Relaxed structures from a DFT study of S on Nb's site at the coherent twin boundary on (112) in Nb (Im-3m)

They can include metastable forms and reference structures, such as a clean host or a free molecule. Learned potentials proposed many of the starting structures, and made any amorphous part.

A guest at one site (Nb155S), relaxed in r2SCAN with the slip held:
156
Lattice="0 -9.3442 0 8.5832 4.6721 0 0 0 35.1298" pbc="T T T"
Nb 0.471 -7.001 0.656
Nb 3.334 -7.012 0.67
Nb 0.471 -2.344 0.656
Nb 3.334 -2.332 0.67
Nb 6.19 -2.32 0.679
Nb 6.19 2.32 0.679
Nb 2.403 -4.672 2.002
Nb 5.262 -4.672 2.002
Nb 8.099 -4.672 1.971
Nb 2.394 0 2.02
Nb 5.248 0 2.042
Nb 8.106 0 2.026
Nb 1.437 -6.992 3.348
Nb 1.437 -2.352 3.348
Nb 4.306 -2.33 3.396
Nb 7.156 -2.328 3.383
Nb 4.306 2.33 3.396
Nb 7.156 2.328 3.383
Nb 0.466 0 4.617
Nb 0.515 -4.672 4.731
Nb 3.399 -4.672 4.691
Nb 6.239 -4.672 4.711
Nb 3.308 0 4.756
Nb 6.189 0 4.773
Nb 8.145 -2.319 6.047
Nb 8.145 2.319 6.047
Nb 2.42 -6.988 6.07
Nb 2.42 -2.356 6.07
Nb 5.276 -2.351 6.105
Nb 5.276 2.351 6.105
S 1.468 0 6.944
Nb 1.511 -4.672 7.383
Nb 4.362 -4.672 7.381
Nb 7.363 -4.672 7.447
Nb 4.225 0 7.415
Nb 7.227 0 7.396
Nb 0.714 -7.076 8.735
Nb 0.714 -2.269 8.735
Nb 3.585 -6.92 8.815
Nb 3.585 -2.425 8.815
Nb 6.418 -2.353 8.782
Nb 6.418 2.353 8.782
Nb 1.999 -4.672 10.115
Nb 1.947 0 10.062
Nb 4.896 0 10.073
Nb 7.771 0 10.099
Nb 4.853 -4.672 10.211
Nb 7.625 -4.672 10.273
Nb 2.831 -7.071 11.476
Nb 2.831 -2.274 11.476
Nb 5.705 -2.32 11.517
Nb 8.581 -2.339 11.462
Nb 5.705 2.32 11.517
Nb 8.581 2.339 11.462
Nb 0.939 -4.672 12.808
Nb 3.787 -4.672 12.847
Nb 0.955 0 12.822
Nb 3.818 0 12.807
Nb 6.672 0 12.831
Nb 6.653 -4.672 12.878
Nb 1.929 -7.018 14.161
Nb 1.929 -2.326 14.161
Nb 4.783 -2.317 14.182
Nb 7.653 -2.324 14.178
Nb 4.783 2.317 14.182
Nb 7.653 2.324 14.178
Nb 0.026 -4.672 15.517
Nb 2.889 -4.672 15.5
Nb 5.755 -4.672 15.528
Nb 0.028 0 15.531
Nb 2.879 0 15.524
Nb 5.745 0 15.537
Nb 0.987 -7.005 16.876
Nb 3.847 -7.011 16.874
Nb 0.987 -2.339 16.876
Nb 3.847 -2.333 16.874
Nb 6.712 -2.334 16.887
Nb 6.712 2.334 16.887
Nb 1.939 -4.672 18.211
Nb 4.8 -4.672 18.221
Nb 7.664 -4.672 18.232
Nb 1.936 0 18.228
Nb 4.796 0 18.23
Nb 7.661 0 18.229
Nb 0.03 -7.006 19.574
Nb 2.889 -7.005 19.564
Nb 0.03 -2.339 19.574
Nb 2.889 -2.34 19.564
Nb 5.751 -2.335 19.57
Nb 5.751 2.335 19.57
Nb 0.986 -4.672 20.926
Nb 3.845 -4.672 20.919
Nb 6.707 -4.672 20.924
Nb 0.988 0 20.927
Nb 3.847 0 20.925
Nb 6.708 0 20.929
Nb 1.941 -7.007 22.279
Nb 1.941 -2.337 22.279
Nb 4.801 -2.338 22.278
Nb 7.663 -2.336 22.282
Nb 4.801 2.338 22.278
Nb 7.663 2.336 22.282
Nb 0.053 -4.672 23.626
Nb 2.914 -4.672 23.622
Nb 5.776 -4.672 23.623
Nb 0.054 0 23.624
Nb 2.914 0 23.622
Nb 5.774 0 23.624
Nb 0.995 -7.007 24.95
Nb 3.856 -7.007 24.948
Nb 0.995 -2.337 24.95
Nb 3.856 -2.337 24.948
Nb 6.717 -2.336 24.95
Nb 6.717 2.336 24.95
Nb 1.831 -4.672 26.33
Nb 4.694 -4.672 26.327
Nb 7.553 -4.672 26.329
Nb 1.829 0 26.33
Nb 4.691 0 26.327
Nb 7.552 0 26.329
Nb 0.381 -7.009 27.692
Nb 3.242 -7.008 27.691
Nb 0.381 -2.335 27.692
Nb 3.242 -2.337 27.691
Nb 6.103 -2.337 27.693
Nb 6.103 2.337 27.693
Nb 2.396 -4.672 29.078
Nb 5.256 -4.672 29.083
Nb 8.118 -4.672 29.08
Nb 2.398 0 29.074
Nb 5.259 0 29.075
Nb 8.118 0 29.077
Nb 1.448 -7.009 30.397
Nb 1.448 -2.336 30.397
Nb 4.311 -2.336 30.4
Nb 7.17 -2.336 30.401
Nb 4.311 2.336 30.4
Nb 7.17 2.336 30.401
Nb 0.471 -4.672 31.745
Nb 3.335 -4.672 31.742
Nb 6.195 -4.672 31.748
Nb 0.472 0 31.744
Nb 3.334 0 31.737
Nb 6.191 0 31.744
Nb 2.378 -7.008 33.088
Nb 2.378 -2.336 33.088
Nb 5.236 -2.333 33.102
Nb 8.099 -2.333 33.098
Nb 5.236 2.333 33.102
Nb 8.099 2.333 33.098
Nb 1.429 0 34.445
Nb 1.425 -4.672 34.45
Nb 4.285 -4.672 34.456
Nb 7.145 -4.672 34.461
Nb 4.279 0 34.46
Nb 7.14 0 34.454

A guest at one site (Nb155S), relaxed in r2SCAN with the slip held:
156
Lattice="0 -9.3442 0 8.5832 4.6721 0 0 0 35.1298" pbc="T T T"
Nb 6.246 2.297 0.641
Nb 0.53 -7.049 0.692
Nb 3.365 -7.047 0.674
Nb 0.525 -2.381 0.68
Nb 3.371 -2.364 0.68
Nb 6.247 -2.363 0.672
Nb 5.277 -4.681 2.022
Nb 8.148 -4.692 2.01
Nb 5.309 -0.061 2.01
Nb 8.175 -0.068 2.034
Nb 2.419 -0.03 2.025
Nb 2.42 -4.734 2.061
Nb 4.324 -2.355 3.347
Nb 4.371 2.285 3.273
Nb 1.456 -2.385 3.373
Nb 7.218 -2.37 3.396
Nb 7.171 2.292 3.352
Nb 1.542 -7.079 3.508
Nb 0.493 -4.672 4.743
Nb 3.332 -4.72 4.741
Nb 6.164 -4.691 4.715
Nb 0.436 -0.079 4.658
Nb 3.366 -0.017 4.681
Nb 6.23 -0.016 4.712
Nb 2.356 -2.279 6.049
Nb 5.197 -2.33 6.022
Nb 5.109 2.328 6.019
Nb 8.123 -2.319 6.055
Nb 8.078 2.373 6.054
S 2.216 -6.596 6.382
Nb 7.123 -4.631 7.339
Nb 1.458 0.107 7.265
Nb 4.227 -4.618 7.388
Nb 1.368 -4.502 7.431
Nb 4.298 0.007 7.37
Nb 7.116 0.08 7.368
Nb 3.452 -6.959 8.746
Nb 0.574 -6.932 8.719
Nb 6.315 -2.289 8.728
Nb 6.257 2.398 8.726
Nb 3.432 -2.256 8.75
Nb 0.537 -2.22 8.788
Nb 2 -4.6 10.14
Nb 4.87 -4.627 10.098
Nb 7.738 -4.599 10.089
Nb 2.008 0.069 10.078
Nb 4.877 0.051 10.113
Nb 7.736 0.058 10.112
Nb 2.856 -6.974 11.482
Nb 2.849 -2.287 11.494
Nb 5.718 -2.303 11.492
Nb 8.571 -2.297 11.487
Nb 5.707 2.374 11.494
Nb 8.567 2.379 11.51
Nb 3.807 -4.651 12.812
Nb 0.942 -4.65 12.826
Nb 6.664 -4.641 12.813
Nb 0.94 0.029 12.811
Nb 3.804 0.022 12.814
Nb 6.663 0.02 12.821
Nb 1.932 -6.997 14.154
Nb 1.926 -2.321 14.159
Nb 4.786 -2.322 14.158
Nb 7.648 -2.325 14.157
Nb 4.786 2.35 14.157
Nb 7.644 2.356 14.159
Nb 0.025 -4.67 15.512
Nb 2.886 -4.669 15.515
Nb 5.744 -4.662 15.514
Nb 0.023 0.011 15.517
Nb 2.885 0.006 15.516
Nb 5.746 0.004 15.514
Nb 0.982 -7.013 16.872
Nb 3.842 -7.012 16.869
Nb 0.984 -2.339 16.869
Nb 3.842 -2.34 16.871
Nb 6.703 -2.339 16.875
Nb 6.705 2.334 16.868
Nb 1.932 -4.685 18.217
Nb 4.793 -4.684 18.217
Nb 7.654 -4.684 18.218
Nb 1.932 -0.013 18.217
Nb 4.795 -0.012 18.214
Nb 7.656 -0.013 18.215
Nb 0.022 -7.028 19.563
Nb 2.883 -7.028 19.564
Nb 0.02 -2.355 19.562
Nb 2.881 -2.354 19.566
Nb 5.744 -2.354 19.564
Nb 5.743 2.317 19.562
Nb 0.979 -4.695 20.919
Nb 3.84 -4.695 20.921
Nb 6.701 -4.695 20.919
Nb 0.98 -0.023 20.92
Nb 3.841 -0.022 20.919
Nb 6.701 -0.022 20.918
Nb 1.938 -7.033 22.275
Nb 1.938 -2.361 22.274
Nb 4.799 -2.36 22.273
Nb 7.661 -2.361 22.273
Nb 4.797 2.312 22.275
Nb 7.659 2.312 22.273
Nb 0.05 -4.696 23.619
Nb 2.911 -4.696 23.621
Nb 5.773 -4.696 23.62
Nb 0.051 -0.025 23.619
Nb 2.913 -0.025 23.621
Nb 5.773 -0.025 23.619
Nb 0.994 -7.031 24.944
Nb 3.856 -7.03 24.946
Nb 0.994 -2.358 24.945
Nb 3.856 -2.359 24.946
Nb 6.717 -2.359 24.943
Nb 6.717 2.314 24.944
Nb 1.838 -4.69 26.327
Nb 4.7 -4.69 26.329
Nb 7.56 -4.689 26.326
Nb 1.838 -0.017 26.328
Nb 4.698 -0.018 26.329
Nb 7.559 -0.018 26.326
Nb 0.406 -7.022 27.691
Nb 3.267 -7.021 27.692
Nb 3.266 -2.35 27.695
Nb 6.127 -2.351 27.692
Nb 0.407 -2.349 27.691
Nb 6.129 2.323 27.691
Nb 2.425 -4.683 29.078
Nb 5.286 -4.683 29.078
Nb 8.149 -4.681 29.075
Nb 2.426 -0.008 29.079
Nb 5.288 -0.008 29.075
Nb 8.15 -0.009 29.072
Nb 1.483 -7.015 30.399
Nb 1.483 -2.344 30.404
Nb 4.342 -2.344 30.402
Nb 7.206 -2.345 30.397
Nb 4.346 2.329 30.405
Nb 7.208 2.328 30.398
Nb 0.51 -4.686 31.743
Nb 6.234 -4.682 31.742
Nb 0.512 -0.008 31.744
Nb 3.372 -0.008 31.749
Nb 6.235 -0.012 31.736
Nb 3.37 -4.681 31.754
Nb 2.419 -7.022 33.113
Nb 2.42 -2.35 33.105
Nb 5.276 -2.351 33.093
Nb 8.136 -2.354 33.103
Nb 5.287 2.322 33.095
Nb 8.146 2.317 33.107
Nb 7.203 -0.035 34.45
Nb 1.466 -4.703 34.467
Nb 4.323 -4.693 34.468
Nb 7.193 -4.692 34.457
Nb 1.468 -0.022 34.461
Nb 4.334 -0.025 34.452

A guest at one site (Nb155S), relaxed in r2SCAN with the slip held:
156
Lattice="0 -9.3442 0 8.5832 4.6721 0 0 0 35.1298" pbc="T T T"
Nb 3.379 -6.98 0.641
Nb 0.448 -6.907 0.614
Nb 0.508 -2.302 0.702
Nb 3.352 -2.252 0.695
Nb 6.17 -2.287 0.661
Nb 6.23 2.374 0.658
Nb 2.402 -4.716 2
Nb 5.223 -4.667 1.974
Nb 8.091 -4.672 1.998
Nb 5.153 0.02 1.967
Nb 8.118 -0.021 2.001
S 2.093 -0.378 2.252
Nb 1.487 -7.138 3.246
Nb 7.155 -2.371 3.311
Nb 7.13 2.249 3.344
Nb 4.335 2.33 3.349
Nb 1.393 -2.489 3.411
Nb 4.283 -2.404 3.365
Nb 0.457 -4.794 4.714
Nb 3.335 -4.768 4.688
Nb 6.224 -4.727 4.684
Nb 0.487 -0.095 4.666
Nb 3.326 -0.081 4.652
Nb 6.167 -0.073 4.679
Nb 2.385 -7.107 5.992
Nb 2.361 -2.439 6.049
Nb 5.229 -2.399 6.018
Nb 8.109 -2.419 5.994
Nb 5.225 2.252 6.041
Nb 8.071 2.254 6.05
Nb 4.29 -4.749 7.344
Nb 1.436 -0.074 7.334
Nb 1.418 -4.758 7.357
Nb 7.158 -4.731 7.353
Nb 4.285 -0.077 7.372
Nb 7.137 -0.074 7.366
Nb 0.601 -7.071 8.72
Nb 3.451 -7.074 8.738
Nb 0.581 -2.396 8.744
Nb 3.444 -2.408 8.738
Nb 6.315 -2.401 8.729
Nb 6.304 2.281 8.743
Nb 2.015 -4.729 10.104
Nb 4.882 -4.725 10.098
Nb 7.75 -4.719 10.097
Nb 2.03 -0.056 10.097
Nb 4.895 -0.061 10.105
Nb 7.748 -0.059 10.103
Nb 0.007 -7.057 11.486
Nb 2.867 -7.054 11.486
Nb 0.002 -2.378 11.485
Nb 2.864 -2.381 11.486
Nb 5.729 -2.387 11.488
Nb 5.726 2.296 11.488
Nb 0.945 -4.712 12.812
Nb 3.808 -4.709 12.81
Nb 6.671 -4.707 12.811
Nb 0.951 -0.036 12.808
Nb 3.813 -0.039 12.813
Nb 6.67 -0.041 12.811
Nb 1.926 -7.039 14.158
Nb 1.923 -2.367 14.156
Nb 4.785 -2.368 14.158
Nb 7.647 -2.369 14.159
Nb 4.786 2.307 14.157
Nb 7.645 2.308 14.155
Nb 0.02 -4.695 15.512
Nb 2.881 -4.694 15.512
Nb 5.743 -4.693 15.514
Nb 0.022 -0.022 15.513
Nb 2.882 -0.022 15.513
Nb 5.742 -0.023 15.512
Nb 0.978 -7.02 16.869
Nb 3.839 -7.019 16.868
Nb 0.976 -2.347 16.867
Nb 3.837 -2.347 16.869
Nb 6.699 -2.347 16.87
Nb 6.7 2.325 16.867
Nb 1.927 -4.67 18.216
Nb 4.788 -4.67 18.216
Nb 7.649 -4.67 18.217
Nb 1.926 0.002 18.217
Nb 4.788 0.002 18.216
Nb 7.649 0.001 18.216
Nb 0.016 -6.993 19.565
Nb 2.876 -6.994 19.565
Nb 0.014 -2.322 19.564
Nb 2.875 -2.32 19.564
Nb 5.737 -2.321 19.564
Nb 5.736 2.35 19.564
Nb 0.974 -4.646 20.92
Nb 3.833 -4.646 20.92
Nb 6.694 -4.647 20.919
Nb 0.972 0.025 20.921
Nb 3.834 0.025 20.921
Nb 6.696 0.025 20.919
Nb 1.932 -6.976 22.277
Nb 1.932 -2.302 22.276
Nb 4.793 -2.302 22.275
Nb 7.654 -2.303 22.275
Nb 4.793 2.368 22.276
Nb 7.654 2.369 22.275
Nb 0.046 -9.305 23.621
Nb 0.049 -4.634 23.622
Nb 2.909 -4.633 23.622
Nb 5.767 -4.633 23.619
Nb 2.908 0.038 23.623
Nb 5.77 0.038 23.622
Nb 0.993 -6.967 24.946
Nb 3.855 -6.967 24.945
Nb 0.993 -2.292 24.946
Nb 3.854 -2.292 24.947
Nb 6.715 -2.293 24.945
Nb 6.716 2.377 24.943
Nb 1.84 -4.625 26.332
Nb 4.697 -4.625 26.33
Nb 7.559 -4.625 26.328
Nb 1.838 0.047 26.329
Nb 4.7 0.046 26.333
Nb 7.563 0.046 26.329
Nb 0.416 -6.959 27.693
Nb 3.278 -6.96 27.698
Nb 0.417 -2.283 27.693
Nb 3.277 -2.285 27.703
Nb 6.138 -2.286 27.692
Nb 6.14 2.387 27.689
Nb 2.442 -4.617 29.078
Nb 5.3 -4.615 29.074
Nb 8.162 -4.613 29.083
Nb 2.443 0.057 29.085
Nb 5.312 0.057 29.075
Nb 8.171 0.061 29.082
Nb 1.502 -6.947 30.407
Nb 4.368 -6.944 30.399
Nb 1.504 -2.265 30.414
Nb 4.36 -2.273 30.413
Nb 7.228 -2.274 30.404
Nb 7.239 2.409 30.398
Nb 6.254 -4.607 31.748
Nb 6.26 0.079 31.724
Nb 0.538 -4.591 31.757
Nb 3.38 -4.608 31.753
Nb 0.537 0.077 31.769
Nb 3.375 0.076 31.75
Nb 2.423 -6.943 33.113
Nb 5.281 -2.283 33.104
Nb 8.152 -2.274 33.099
Nb 2.425 -2.238 33.147
Nb 5.309 2.427 33.094
Nb 8.179 2.438 33.12
Nb 4.329 -4.62 34.434
Nb 4.38 0.083 34.362
Nb 7.187 0.079 34.442
Nb 1.476 -4.587 34.461
Nb 7.206 -4.602 34.47
Nb 1.534 0.099 34.586

A guest at one site (Nb155S), relaxed in r2SCAN with the slip held:
156
Lattice="0 -9.3442 0 8.5832 4.6721 0 0 0 35.1298" pbc="T T T"
S 0.823 -7.369 0.389
Nb 3.399 -6.999 0.655
Nb 0.503 -2.372 0.654
Nb 3.371 -2.346 0.656
Nb 6.334 -2.305 0.691
Nb 6.266 2.352 0.68
Nb 2.461 -4.558 2.038
Nb 5.319 -4.614 1.995
Nb 8.143 -4.573 1.957
Nb 2.401 0.044 1.952
Nb 8.116 0.038 2.015
Nb 5.261 0.051 1.999
Nb 1.37 -6.897 3.201
Nb 4.28 -6.927 3.323
Nb 1.426 -2.239 3.336
Nb 4.297 -2.246 3.353
Nb 7.11 -2.242 3.425
Nb 7.155 2.4 3.36
Nb 0.475 0.109 4.646
Nb 0.476 -4.593 4.681
Nb 3.333 -4.597 4.694
Nb 6.204 -4.607 4.687
Nb 3.308 0.113 4.672
Nb 6.177 0.103 4.698
Nb 2.345 -6.919 6.014
Nb 2.344 -2.241 6.027
Nb 8.089 -2.248 6.029
Nb 5.212 2.414 6.034
Nb 8.084 2.415 6.032
Nb 5.207 -2.246 6.056
Nb 7.134 -4.598 7.348
Nb 1.411 0.081 7.349
Nb 1.411 -4.599 7.355
Nb 4.265 -4.598 7.359
Nb 4.259 0.083 7.367
Nb 7.13 0.076 7.365
Nb 0.571 -6.947 8.729
Nb 3.437 -6.942 8.735
Nb 0.574 -2.271 8.739
Nb 3.423 -2.267 8.731
Nb 6.283 -2.273 8.743
Nb 6.298 2.402 8.745
Nb 2.016 -4.616 10.105
Nb 4.877 -4.615 10.106
Nb 7.739 -4.614 10.1
Nb 2.02 0.059 10.103
Nb 4.884 0.059 10.11
Nb 7.741 0.054 10.106
Nb 0.003 -6.963 11.489
Nb 2.867 -6.962 11.492
Nb 0.002 -2.287 11.487
Nb 2.865 -2.289 11.488
Nb 5.727 -2.29 11.492
Nb 5.727 2.385 11.494
Nb 0.948 -4.633 12.812
Nb 3.809 -4.632 12.814
Nb 6.671 -4.632 12.814
Nb 0.949 0.04 12.811
Nb 3.81 0.039 12.816
Nb 6.671 0.039 12.816
Nb 1.925 -6.976 14.16
Nb 1.924 -2.304 14.158
Nb 4.785 -2.305 14.161
Nb 7.649 -2.305 14.161
Nb 4.787 2.369 14.161
Nb 7.649 2.369 14.16
Nb 0.025 -9.321 15.515
Nb 0.024 -4.649 15.514
Nb 2.885 -4.649 15.514
Nb 5.746 -4.648 15.516
Nb 2.886 0.023 15.514
Nb 5.746 0.023 15.516
Nb 0.982 -6.997 16.871
Nb 3.843 -6.996 16.871
Nb 0.981 -2.325 16.87
Nb 3.843 -2.325 16.871
Nb 6.704 -2.325 16.871
Nb 6.704 2.348 16.871
Nb 1.93 -4.675 18.218
Nb 4.792 -4.675 18.219
Nb 7.654 -4.675 18.22
Nb 1.931 -0.003 18.219
Nb 4.792 -0.003 18.219
Nb 7.652 -0.003 18.219
Nb 0.019 -7.024 19.567
Nb 2.88 -7.024 19.566
Nb 0.019 -2.352 19.567
Nb 2.88 -2.352 19.567
Nb 5.741 -2.352 19.567
Nb 5.741 2.32 19.566
Nb 0.975 -4.698 20.922
Nb 3.837 -4.698 20.922
Nb 6.698 -4.698 20.923
Nb 0.977 -0.025 20.924
Nb 3.837 -0.026 20.923
Nb 6.697 -0.026 20.923
Nb 1.932 -7.04 22.278
Nb 1.933 -2.368 22.279
Nb 4.793 -2.369 22.279
Nb 7.654 -2.369 22.279
Nb 4.794 2.304 22.278
Nb 7.655 2.304 22.278
Nb 0.045 -4.71 23.622
Nb 2.906 -4.712 23.623
Nb 5.768 -4.712 23.623
Nb 0.048 -0.039 23.627
Nb 2.909 -0.036 23.627
Nb 5.769 -0.037 23.624
Nb 3.851 -2.38 24.949
Nb 6.71 -2.381 24.948
Nb 6.711 2.293 24.949
Nb 0.987 -7.052 24.95
Nb 3.85 -7.051 24.951
Nb 0.992 -2.38 24.95
Nb 1.827 -4.725 26.333
Nb 4.687 -4.724 26.333
Nb 7.552 -4.723 26.334
Nb 1.833 -0.048 26.336
Nb 4.694 -0.045 26.334
Nb 7.554 -0.05 26.33
Nb 0.403 -7.064 27.703
Nb 3.264 -7.055 27.711
Nb 0.408 -2.394 27.701
Nb 3.262 -2.391 27.693
Nb 6.122 -2.393 27.698
Nb 6.129 2.286 27.703
Nb 2.411 -4.731 29.099
Nb 5.28 -4.732 29.087
Nb 8.149 -4.741 29.08
Nb 2.43 -0.06 29.078
Nb 5.286 -0.054 29.075
Nb 8.14 -0.069 29.08
Nb 1.476 -7.075 30.427
Nb 1.485 -2.42 30.401
Nb 4.353 -2.408 30.398
Nb 7.203 -2.409 30.394
Nb 4.333 2.284 30.407
Nb 7.197 2.265 30.41
Nb 0.517 -0.094 31.73
Nb 3.39 -0.077 31.735
Nb 6.232 -0.082 31.738
Nb 0.491 -4.765 31.787
Nb 3.356 -4.745 31.792
Nb 6.233 -4.726 31.763
Nb 2.406 -7.094 33.126
Nb 2.436 -2.451 33.073
Nb 5.313 -2.402 33.115
Nb 8.156 -2.411 33.146
Nb 8.144 2.248 33.096
Nb 5.252 2.289 33.106
Nb 7.196 -4.74 34.43
Nb 1.506 -0.152 34.381
Nb 4.353 -0.081 34.449
Nb 7.142 0.007 34.444
Nb 1.409 -4.791 34.542
Nb 4.327 -4.698 34.484
